Relaxed crystal structures

Sb2OSeS (C2/m), relaxed in r2SCAN+rVV10:
{"group": "C2/m", "cell": {"a": 11.244, "b": 4.07, "c": 10.275, "beta": 103.62}, "sites": [["Sb", "4i", 0.1147, 0, 0.388], ["Sb", "4i", 0.2014, 0, 0.8669], ["O", "4i", 0.2554, 0, 0.0689], ["Se", "4i", 0.4171, 0, 0.808], ["S", "4i", 0.3355, 0, 0.4125]]}

Zn5Al2S8 (I-4m2), relaxed in r2SCAN+rVV10:
{"group": "I-4m2", "cell": {"a": 7.527, "c": 10.482}, "sites": [["Zn", "2a", 0, 0, 0], ["Zn", "8h", 0.2375, 0.7375, 0.25], ["Al", "4f", 0, 0.5, 0.0085], ["S", "8i", 0.2428, 0, 0.614], ["S", "8i", 0.2552, 0, 0.125]]}

Ho4MgS7 (Cm), relaxed in r2SCAN+rVV10:
{"group": "Cm", "cell": {"a": 12.458, "b": 3.762, "c": 11.377, "beta": 105.13}, "sites": [["Ho", "2a", 0, 0, 0], ["Ho", "2a", 0.1147, 0, 0.437], ["Ho", "2a", 0.3069, 0, 0.204], ["Ho", "2a", 0.6934, 0, 0.8001], ["Mg", "2a", 0.8865, 0, 0.5838], ["S", "2a", 0.0363, 0, 0.7824], ["S", "2a", 0.268, 0, 0.6525], ["S", "2a", 0.339, 0, 0.9542], ["S", "2a", 0.4976, 0, 0.5094], ["S", "2a", 0.6603, 0, 0.0575], ["S", "2a", 0.744, 0, 0.3644], ["S", "2a", 0.9632, 0, 0.2205]]}

Ho4MgS7 (C2/m), relaxed in r2SCAN+rVV10:
{"group": "C2/m", "cell": {"a": 12.455, "b": 3.783, "c": 11.448, "beta": 104.82}, "sites": [["Mg", "2a", 0, 0, 0], ["Ho", "4i", 0.1119, 0, 0.4123], ["Ho", "4i", 0.3002, 0, 0.1743], ["S", "4i", 0.039, 0, 0.7942], ["S", "4i", 0.2571, 0, 0.6454], ["S", "4i", 0.3463, 0, 0.95], ["S", "2d", 0.5, 0, 0.5]]}
